Relaxed structures: Fm-3m BaTe(100) on Pm-3m SrTiO3(100)

5 cells of BaTe(100) on 8 of SrTiO3(100), with [031] along [011]; the film is strained by −0.6% and −0.6% in the plane and +0.4% along its normal. The learned potential PET-MAD placed the film on the substrate, for up to three pairs of terminations. DFT then relaxed up to 6 Å on each side of the interface, with the rest of the substrate held and the rest of the film rigid, and the same atoms of each slab alone.

The interface (30 Ba, 120 O, 40 Sr, 30 Te and 40 Ti atoms), relaxed in r2SCAN+rVV10:
260
Lattice="7.804 7.804 0 -7.804 7.804 0 0 0 51.2" pbc="T T F"
O 1.948 1.948 6.596
O -1.954 5.85 6.596
O 1.948 5.85 6.596
O 5.85 5.85 6.596
O -1.954 9.752 6.596
O 1.948 9.752 6.596
O 5.85 9.752 6.596
O 1.948 13.654 6.596
Sr -3.898 3.904 6.804
Sr 0.004 3.904 6.804
Sr -7.8 7.806 6.804
Sr -3.898 7.806 6.804
Sr 0.004 7.806 6.804
Sr 3.906 7.806 6.804
Sr -3.898 11.708 6.804
Sr 0.004 11.708 6.804
O -0.001 1.949 8.542
Ti -1.95 1.952 8.496
Ti 1.952 1.952 8.496
O -1.952 3.9 8.541
O 1.95 3.9 8.541
Ti -5.852 5.854 8.496
O -3.903 5.851 8.542
Ti -1.95 5.854 8.496
O -0.001 5.851 8.542
Ti 1.952 5.854 8.496
O 3.901 5.851 8.542
Ti 5.854 5.854 8.496
O -5.854 7.802 8.541
O -1.952 7.802 8.541
O 1.95 7.802 8.541
O 5.852 7.802 8.541
O -3.903 9.753 8.542
Ti -1.95 9.756 8.496
O -0.001 9.753 8.542
Ti 1.952 9.756 8.496
O 3.901 9.753 8.542
O -1.952 11.704 8.541
O 1.95 11.704 8.541
O -0.001 13.655 8.542
Sr 0.002 0.001 10.55
O 1.95 1.949 10.507
Sr -3.9 3.903 10.55
Sr 0.002 3.903 10.55
Sr 3.904 3.903 10.55
O -1.952 5.851 10.507
O 1.95 5.851 10.507
O 5.852 5.851 10.507
Sr -3.9 7.805 10.55
Sr 0.002 7.805 10.55
Sr 3.904 7.805 10.55
O -1.952 9.753 10.507
O 1.95 9.753 10.507
O 5.852 9.753 10.507
Sr 0.002 11.707 10.55
O 1.95 13.655 10.507
Ti -1.951 1.951 12.442
O 0 1.951 12.442
Ti 1.951 1.951 12.442
O -1.951 3.902 12.442
O 1.951 3.902 12.442
Ti -5.853 5.853 12.442
O -3.902 5.853 12.442
Ti -1.951 5.853 12.442
O 0 5.853 12.442
Ti 1.951 5.853 12.442
O 3.902 5.853 12.442
Ti 5.853 5.853 12.442
O -5.853 7.804 12.442
O -1.951 7.804 12.442
O 1.951 7.804 12.442
O 5.853 7.804 12.442
O -3.902 9.755 12.442
Ti -1.951 9.755 12.442
O 0 9.755 12.442
Ti 1.951 9.755 12.442
O 3.902 9.755 12.442
O -1.951 11.706 12.442
O 1.951 11.706 12.442
O 0 13.657 12.442
Sr 0 0 14.393
O -1.951 1.951 14.393
O 1.951 1.951 14.393
Sr -3.902 3.902 14.393
Sr 0 3.902 14.393
Sr 3.902 3.902 14.393
O -5.853 5.853 14.393
O -1.951 5.853 14.393
O 1.951 5.853 14.393
O 5.853 5.853 14.393
Sr -3.902 7.804 14.393
Sr 0 7.804 14.393
Sr 3.902 7.804 14.393
O -1.951 9.755 14.393
O 1.951 9.755 14.393
Sr 0 11.706 14.393
Ti -1.951 1.951 16.344
O 0 1.951 16.344
Ti 1.951 1.951 16.344
O -1.951 3.902 16.344
O 1.951 3.902 16.344
Ti -5.853 5.853 16.344
O -3.902 5.853 16.344
Ti -1.951 5.853 16.344
O 0 5.853 16.344
Ti 1.951 5.853 16.344
O 3.902 5.853 16.344
Ti 5.853 5.853 16.344
O -5.853 7.804 16.344
O -1.951 7.804 16.344
O 1.951 7.804 16.344
O 5.853 7.804 16.344
O -3.902 9.755 16.344
Ti -1.951 9.755 16.344
O 0 9.755 16.344
Ti 1.951 9.755 16.344
O 3.902 9.755 16.344
O -1.951 11.706 16.344
O 1.951 11.706 16.344
O 0 13.657 16.344
Sr 0 0 18.295
O -1.951 1.951 18.295
O 1.951 1.951 18.295
Sr -3.902 3.902 18.295
Sr 0 3.902 18.295
Sr 3.902 3.902 18.295
O -5.853 5.853 18.295
O -1.951 5.853 18.295
O 1.951 5.853 18.295
O 5.853 5.853 18.295
Sr -3.902 7.804 18.295
Sr 0 7.804 18.295
Sr 3.902 7.804 18.295
O -1.951 9.755 18.295
O 1.951 9.755 18.295
Sr 0 11.706 18.295
O -1.963 3.894 20.209
O 1.986 3.904 20.228
Ti -1.99 5.841 20.196
O -3.874 5.883 20.18
O 3.901 5.899 20.232
O -5.866 7.823 20.235
O 5.897 7.817 20.206
O -3.876 9.737 20.24
Ti 1.917 9.721 20.193
O 3.897 9.746 20.247
Ti 5.83 9.74 20.197
O 0.001 9.78 20.178
O 1.992 11.731 20.211
Ti 1.917 13.634 20.2
O 0.015 1.992 20.288
O 0.012 5.842 20.253
Ti 1.937 5.804 20.267
Ti 5.812 5.834 20.267
O -1.917 7.802 20.291
O 1.94 7.816 20.284
Ti -5.859 9.737 20.273
Ti -1.973 9.747 20.265
O -1.956 11.73 20.253
O 0.022 13.648 20.292
O 1.823 9.873 22.137
O -1.962 5.737 22.176
O 1.952 5.77 22.244
O -5.665 5.915 22.15
O 5.794 5.934 22.216
Sr -0.003 7.753 22.203
Sr 7.758 7.819 22.215
O 5.818 9.722 22.166
O -5.736 9.777 22.244
O -1.884 9.831 22.224
Sr 3.853 11.684 22.174
Sr 0.025 3.902 22.25
Sr 3.907 7.707 22.272
Sr -3.945 7.857 22.279
Sr -0.091 11.664 22.271
Sr -3.917 11.671 22.395
O -1.904 7.785 23.84
O 0.051 13.719 23.799
O 0.027 1.997 23.89
O 1.971 7.846 23.855
Ti 1.936 9.676 23.928
Ti 1.863 13.57 23.939
Ti -2.068 5.804 23.984
O 3.88 9.795 23.983
Ti 5.768 9.776 23.977
O 1.945 11.762 24.069
Ti 1.794 1.871 24.209
O -1.887 3.927 24.157
Ti 1.868 5.842 24.205
O -3.869 5.928 24.215
O 4.017 5.875 24.244
Ti -1.957 9.583 24.171
O -1.923 11.751 24.194
Ti -1.942 13.584 24.168
O 2.051 3.979 24.313
O 0.011 5.87 24.318
O -5.832 7.826 24.298
O -3.799 9.8 24.268
O 0.082 9.773 24.348
O 5.889 7.967 24.379
Ba -3.817 11.63 26.507
Te 2.304 6.865 27.031
Ba -5.091 6.971 27.031
Te -0.684 13.3 27.008
Te 1.007 2.099 27.092
Ba -0.604 5.144 27.073
Ba 5.45 8.382 27.147
Te -2.085 8.553 27.071
Ba 0.825 10.218 27.122
Te 4.041 11.535 27.235
Te -5.315 6.915 30.54
Te -3.76 11.609 30.481
Ba 0.962 2.228 30.574
Ba -3.762 3.793 30.623
Te -0.64 5.348 30.56
Ba 2.467 6.881 30.559
Ba -2.204 8.511 30.565
Te 5.601 8.467 30.599
Te 0.911 10.041 30.581
Ba -0.669 13.166 30.554
Te 0.921 2.234 34.076
Te -3.762 3.795 34.076
Ba -0.64 5.356 34.076
Ba -5.323 6.916 34.076
Te 2.481 6.916 34.076
Te -2.201 8.477 34.076
Ba 5.603 8.477 34.076
Ba 0.921 10.038 34.076
Ba -3.762 11.599 34.076
Te -0.64 13.159 34.076
Ba 0.921 2.234 37.601
Ba -3.762 3.795 37.601
Te -0.64 5.356 37.601
Te -5.323 6.916 37.601
Ba 2.481 6.916 37.601
Ba -2.201 8.477 37.601
Te 5.603 8.477 37.601
Te 0.921 10.038 37.601
Te -3.762 11.599 37.601
Ba -0.64 13.159 37.601
Te 0.926 2.239 41.106
Te -3.756 3.8 41.106
Ba -0.633 5.358 41.127
Ba -5.316 6.919 41.127
Te 2.487 6.922 41.106
Te -2.195 8.483 41.106
Ba 5.61 8.48 41.127
Ba 0.928 10.04 41.127
Ba -3.755 11.601 41.127
Te -0.634 13.165 41.106
Ba 0.929 2.233 44.532
Ba -3.754 3.794 44.532
Ba 2.489 6.915 44.532
Ba -2.193 8.476 44.532
Ba -0.632 13.159 44.532
Te -0.632 5.358 44.612
Te -5.315 6.919 44.612
Te 5.611 8.48 44.612
Te 0.928 10.04 44.612
Te -3.754 11.601 44.612

The strained slab of Fm-3m BaTe(100) alone (30 Ba and 30 Te atoms), relaxed in r2SCAN+rVV10:
60
Lattice="7.804 7.804 0 -7.804 7.804 0 0 0 30.72" pbc="T T F"
Te 0.931 2.243 6.586
Te -3.752 3.805 6.588
Te 2.49 6.927 6.585
Te -2.189 8.487 6.585
Te -0.629 13.171 6.585
Ba -0.629 5.36 6.666
Ba -5.309 6.923 6.666
Ba 5.613 8.484 6.667
Ba 0.931 10.046 6.666
Ba -3.751 11.605 6.661
Ba 0.928 2.243 10.072
Ba -3.755 3.804 10.072
Te -0.634 5.368 10.094
Te -5.316 6.929 10.094
Ba 2.488 6.925 10.072
Ba -2.194 8.487 10.071
Te 5.609 8.49 10.094
Te 0.927 10.05 10.094
Te -3.756 11.611 10.095
Ba -0.634 13.169 10.072
Te 0.923 2.243 13.6
Te -3.76 3.804 13.6
Ba -0.638 5.364 13.6
Ba -5.32 6.925 13.6
Te 2.484 6.925 13.6
Te -2.199 8.486 13.6
Ba 5.605 8.486 13.6
Ba 0.923 10.047 13.6
Ba -3.76 11.607 13.6
Te -0.638 13.168 13.6
Ba 0.923 2.243 17.125
Ba -3.76 3.804 17.125
Te -0.638 5.364 17.125
Te -5.32 6.925 17.125
Ba 2.484 6.925 17.125
Ba -2.199 8.486 17.125
Te 5.605 8.486 17.125
Te 0.923 10.047 17.125
Te -3.76 11.607 17.125
Ba -0.638 13.168 17.125
Te 0.929 2.248 20.63
Te -3.754 3.809 20.63
Te 2.489 6.931 20.63
Te -2.193 8.491 20.63
Te -0.632 13.174 20.63
Ba -0.631 5.367 20.651
Ba -5.313 6.928 20.651
Ba 5.612 8.488 20.651
Ba 0.93 10.049 20.651
Ba -3.752 11.61 20.651
Ba 0.931 2.242 24.055
Ba -3.751 3.803 24.055
Te -0.63 5.367 24.136
Te -5.312 6.928 24.136
Ba 2.492 6.924 24.055
Ba -2.191 8.485 24.055
Te 5.613 8.488 24.136
Te 0.931 10.049 24.136
Te -3.752 11.61 24.136
Ba -0.63 13.167 24.055

The interface (30 Ba, 120 O, 40 Sr, 30 Te and 40 Ti atoms), relaxed in r2SCAN+rVV10:
260
Lattice="7.804 7.804 0 -7.804 7.804 0 0 0 51.2" pbc="T T F"
O 0.046 1.98 6.526
O -1.913 3.937 6.52
O 1.989 3.937 6.52
O -3.856 5.881 6.526
O 0.046 5.881 6.526
O 3.948 5.881 6.526
O -5.815 7.839 6.52
O -1.913 7.839 6.52
O 1.989 7.839 6.52
O 5.891 7.839 6.52
O -3.856 9.783 6.526
O 0.046 9.783 6.526
O 3.948 9.783 6.526
O -1.913 11.741 6.52
O 1.989 11.741 6.52
O 0.046 13.685 6.526
Ti 1.89 1.905 6.613
Ti -2.012 5.806 6.613
Ti 1.89 5.806 6.613
Ti 5.792 5.806 6.613
Ti -2.012 9.708 6.613
Ti 1.89 9.708 6.613
Ti 5.792 9.708 6.613
Ti 1.89 13.61 6.613
Sr -0.035 3.886 8.354
Sr 3.867 3.886 8.354
Sr -3.937 7.787 8.354
Sr -0.035 7.787 8.354
Sr 3.867 7.787 8.354
Sr 7.769 7.787 8.354
Sr -0.035 11.69 8.354
Sr 3.867 11.69 8.354
O -1.932 1.957 8.454
O -5.834 5.859 8.454
O -1.932 5.859 8.454
O 1.97 5.859 8.454
O -5.834 9.761 8.454
O -1.932 9.761 8.454
O 1.97 9.761 8.454
O -1.932 13.663 8.454
Ti 1.908 1.948 10.422
O 0.022 1.952 10.404
O -1.923 3.902 10.405
O 1.979 3.902 10.405
Ti -1.994 5.85 10.422
Ti 1.908 5.85 10.422
Ti 5.81 5.85 10.422
O -3.88 5.854 10.404
O 0.022 5.854 10.404
O 3.924 5.854 10.404
O -5.825 7.804 10.405
O -1.923 7.804 10.405
O 1.979 7.804 10.405
O 5.881 7.804 10.405
O -3.88 9.756 10.404
Ti -1.994 9.752 10.422
O 0.022 9.756 10.404
Ti 1.908 9.752 10.422
O 3.924 9.756 10.404
Ti 5.81 9.752 10.422
O -1.923 11.707 10.405
O 1.979 11.707 10.405
O 0.022 13.658 10.404
Ti 1.908 13.654 10.422
Sr 0 0 12.344
O -1.951 1.951 12.344
O 1.951 1.951 12.344
Sr -3.902 3.902 12.344
Sr 0 3.902 12.344
Sr 3.902 3.902 12.344
O -5.853 5.853 12.344
O -1.951 5.853 12.344
O 1.951 5.853 12.344
O 5.853 5.853 12.344
Sr -3.902 7.804 12.344
Sr 0 7.804 12.344
Sr 3.902 7.804 12.344
O -1.951 9.755 12.344
O 1.951 9.755 12.344
Sr 0 11.706 12.344
Ti -1.951 1.951 14.295
O 0 1.951 14.295
Ti 1.951 1.951 14.295
O -1.951 3.902 14.295
O 1.951 3.902 14.295
Ti -5.853 5.853 14.295
O -3.902 5.853 14.295
Ti -1.951 5.853 14.295
O 0 5.853 14.295
Ti 1.951 5.853 14.295
O 3.902 5.853 14.295
Ti 5.853 5.853 14.295
O -5.853 7.804 14.295
O -1.951 7.804 14.295
O 1.951 7.804 14.295
O 5.853 7.804 14.295
O -3.902 9.755 14.295
Ti -1.951 9.755 14.295
O 0 9.755 14.295
Ti 1.951 9.755 14.295
O 3.902 9.755 14.295
O -1.951 11.706 14.295
O 1.951 11.706 14.295
O 0 13.657 14.295
Sr 0 0 16.246
O -1.951 1.951 16.246
O 1.951 1.951 16.246
Sr -3.902 3.902 16.246
Sr 0 3.902 16.246
Sr 3.902 3.902 16.246
O -5.853 5.853 16.246
O -1.951 5.853 16.246
O 1.951 5.853 16.246
O 5.853 5.853 16.246
Sr -3.902 7.804 16.246
Sr 0 7.804 16.246
Sr 3.902 7.804 16.246
O -1.951 9.755 16.246
O 1.951 9.755 16.246
Sr 0 11.706 16.246
Ti -1.951 1.951 18.197
O 0 1.951 18.197
Ti 1.951 1.951 18.197
O -1.951 3.902 18.197
O 1.951 3.902 18.197
Ti -5.853 5.853 18.197
O -3.902 5.853 18.197
Ti -1.951 5.853 18.197
O 0 5.853 18.197
Ti 1.951 5.853 18.197
O 3.902 5.853 18.197
Ti 5.853 5.853 18.197
O -5.853 7.804 18.197
O -1.951 7.804 18.197
O 1.951 7.804 18.197
O 5.853 7.804 18.197
O -3.902 9.755 18.197
Ti -1.951 9.755 18.197
O 0 9.755 18.197
Ti 1.951 9.755 18.197
O 3.902 9.755 18.197
O -1.951 11.706 18.197
O 1.951 11.706 18.197
O 0 13.657 18.197
Sr 0.016 3.913 20.077
Sr 3.883 3.908 20.117
O -1.932 5.899 20.093
O 1.994 5.854 20.129
Sr -7.785 7.802 20.1
Sr -3.924 7.809 20.1
Sr 0.006 7.804 20.1
Sr 3.893 7.807 20.099
O -5.798 9.746 20.136
O 5.838 9.706 20.095
O 1.911 9.754 20.127
Sr 0.016 11.7 20.117
Sr 3.882 11.695 20.075
O 1.895 13.667 20.135
O -1.964 9.812 20.212
O -1.938 13.601 20.214
O 0.018 1.954 21.943
O -1.95 3.902 21.939
O -3.919 5.851 21.942
O 1.954 7.805 21.994
Ti -1.921 1.951 22.067
O 1.954 3.948 22.067
Ti -1.988 5.855 22.063
O -0.015 5.883 22.065
O -1.986 7.817 22.105
O 5.891 7.79 22.114
O 3.921 9.726 22.065
O 1.949 11.66 22.058
Ti 1.936 1.985 22.157
Ti 1.951 5.893 22.151
O 3.941 5.869 22.217
O -5.854 7.803 22.196
O -0.037 9.738 22.216
Ti 1.942 9.718 22.15
O -3.921 9.777 22.172
Ti -1.993 9.754 22.187
O 0.019 13.631 22.177
Ti 1.957 13.623 22.155
Ti -1.919 13.658 22.186
O -1.951 11.704 22.326
Sr 3.968 11.626 23.748
Sr -0.07 3.986 23.752
Sr 0.025 0.119 23.863
O -1.8 2.06 23.927
Sr 3.801 3.938 23.925
O -2.095 5.752 23.923
Sr -3.937 7.682 23.859
Sr -0.08 7.751 23.862
Sr 3.97 7.858 23.863
Sr 0.097 11.668 23.924
O 1.766 2.136 24.031
O 1.881 5.995 24.033
O 2.025 9.627 24.028
O 2.139 13.463 24.029
O 6.004 6.007 24.266
O -2.108 9.588 24.26
Ba -2.57 9.406 26.908
Ba -1.359 13.964 26.905
Te -1.098 6.189 27.112
Te -5.867 7.782 27.063
Te 4.966 9.367 27.113
Te 3.442 4.594 27.23
Ba 1.938 7.769 27.23
Te 0.432 10.96 27.226
Ba 0.404 2.981 27.301
Ba -4.343 4.771 27.306
Ba -1.182 6.242 30.641
Ba -5.872 7.778 30.619
Te -2.748 9.324 30.61
Ba 5.046 9.311 30.641
Te -1.192 14.035 30.611
Te 0.364 3.092 30.68
Ba 3.529 4.636 30.673
Te -4.305 4.66 30.681
Te 1.932 7.777 30.664
Ba 0.336 10.917 30.671
Ba 0.368 3.094 34.164
Ba -4.314 4.655 34.164
Te 3.49 4.655 34.164
Te -1.193 6.216 34.164
Te -5.875 7.777 34.164
Ba 1.929 7.777 34.164
Ba -2.753 9.337 34.164
Te 5.05 9.337 34.164
Te 0.368 10.898 34.164
Ba -1.193 14.02 34.164
Te 0.368 3.094 37.689
Te -4.314 4.655 37.689
Ba 3.49 4.655 37.689
Ba -1.193 6.216 37.689
Ba -5.875 7.777 37.689
Te 1.929 7.777 37.689
Te -2.753 9.337 37.689
Ba 5.05 9.337 37.689
Ba 0.368 10.898 37.689
Te -1.193 14.02 37.689
Ba 0.375 3.097 41.214
Ba -4.307 4.657 41.214
Te 3.495 4.66 41.194
Te -1.187 6.221 41.194
Te -5.869 7.782 41.194
Ba 1.936 7.779 41.214
Ba -2.747 9.34 41.214
Te 5.056 9.343 41.194
Te 0.374 10.903 41.194
Ba -1.186 14.022 41.214
Ba 3.498 4.654 44.619
Ba -1.185 6.215 44.619
Ba -5.867 7.776 44.619
Ba 5.059 9.336 44.619
Ba 0.376 10.897 44.619
Te 0.376 3.097 44.699
Te -4.307 4.657 44.699
Te 1.937 7.779 44.699
Te -2.746 9.34 44.699
Te -1.185 14.022 44.699
